Relaxed crystal structures

RbKMg2F6 (P4/mmm), relaxed in PBE0:
{"group": "P4/mmm", "cell": {"a": 4.042, "c": 8.085}, "sites": [["Rb", "1a", 0, 0, 0], ["K", "1b", 0, 0, 0.5], ["Mg", "2h", 0.5, 0.5, 0.2533], ["F", "1c", 0.5, 0.5, 0], ["F", "1d", 0.5, 0.5, 0.5], ["F", "4i", 0, 0.5, 0.2555]]}

Rb2MgF4 (I4/mmm), relaxed in PBE0:
{"group": "I4/mmm", "cell": {"a": 4.076, "c": 13.921}, "sites": [["Mg", "2a", 0, 0, 0], ["Rb", "4e", 0, 0, 0.3522], ["F", "4c", 0, 0.5, 0], ["F", "4e", 0, 0, 0.1436]]}

K2MgF4 (I4/mmm), relaxed in PBE0:
{"group": "I4/mmm", "cell": {"a": 3.988, "c": 13.217}, "sites": [["Mg", "2a", 0, 0, 0], ["K", "4e", 0, 0, 0.3524], ["F", "4c", 0, 0.5, 0], ["F", "4e", 0, 0, 0.1515]]}

RbKMgF4 (I4mm), relaxed in PBE0:
{"group": "I4mm", "cell": {"a": 4.032, "c": 13.633}, "sites": [["Mg", "2a", 0, 0, 0], ["Rb", "2a", 0, 0, 0.3486], ["K", "2a", 0, 0, 0.6427], ["F", "4b", 0, 0.5, 0.0018], ["F", "2a", 0, 0, 0.1461], ["F", "2a", 0, 0, 0.8523]]}

RbF3 (I4/mcm), relaxed in PBE0:
{"group": "I4/mcm", "cell": {"a": 6.329, "c": 7.466}, "sites": [["Rb", "4a", 0, 0, 0.25], ["F", "4d", 0, 0.5, 0], ["F", "8h", 0.188, 0.688, 0]]}

KF2 (I4/mmm), relaxed in PBE0:
{"group": "I4/mmm", "cell": {"a": 3.722, "c": 7.597}, "sites": [["K", "2a", 0, 0, 0], ["F", "4e", 0, 0, 0.3741]]}

KF2 (I4/mmm), relaxed in r2SCAN:
{"group": "I4/mmm", "cell": {"a": 3.654, "c": 7.427}, "sites": [["K", "2a", 0, 0, 0], ["F", "4e", 0, 0, 0.3693]]}

KF2 (I4/mcm), relaxed in PBE0:
{"group": "I4/mcm", "cell": {"a": 5.411, "c": 7.013}, "sites": [["K", "4a", 0, 0, 0.25], ["F", "8h", 0.1258, 0.6258, 0]]}

RbF3 (C2/m), relaxed in PBE0:
{"group": "C2/m", "cell": {"a": 5.542, "b": 5.537, "c": 11.461, "beta": 96.61}, "sites": [["Rb", "4i", 0.2099, 0, 0.3315], ["F", "4i", 0.9288, 0, 0.0456], ["F", "4i", 0.685, 0, 0.2438], ["F", "4i", 0.731, 0, 0.4129]]}

Rb2MgF6 (P2/m), relaxed in PBE0:
{"group": "P2/m", "cell": {"a": 4.035, "b": 4.035, "c": 10.317, "beta": 95.88}, "sites": [["Mg", "1a", 0, 0, 0], ["Rb", "2n", 0.5531, 0.5, 0.2048], ["F", "1b", 0, 0.5, 0], ["F", "1d", 0.5, 0, 0], ["F", "2m", 0.0517, 0, 0.1946], ["F", "2m", 0.0142, 0, 0.4327]]}

RbKF4 (P4/nbm), relaxed in PBE0:
{"group": "P4/nbm", "origin": 1, "cell": {"a": 5.523, "c": 7.233}, "sites": [["K", "2a", 0, 0, 0], ["Rb", "2b", 0, 0, 0.5], ["F", "8m", 0.1232, 0.6232, 0.2384]]}

RbKMgF4 (P-6), relaxed in PBE0:
{"group": "P-6", "cell": {"a": 5.977, "c": 3.863}, "sites": [["Mg", "1a", 0, 0, 0], ["Rb", "1d", "1/3", "2/3", 0.5], ["K", "1f", "2/3", "1/3", 0.5], ["F", "1b", 0, 0, 0.5], ["F", "3j", 0.3328, 0.0161, 0]]}

RbKMgF4 (R3m), relaxed in PBE0:
{"group": "R3m", "cell": {"a": 6.71, "c": 10.895}, "sites": [["Mg", "3a", 0, 0, 0], ["Rb", "3a", 0, 0, 0.4047], ["K", "3a", 0, 0, 0.7263], ["F", "3a", 0, 0, 0.1667], ["F", "9b", 0.8523, 0.1477, 0.9299]]}
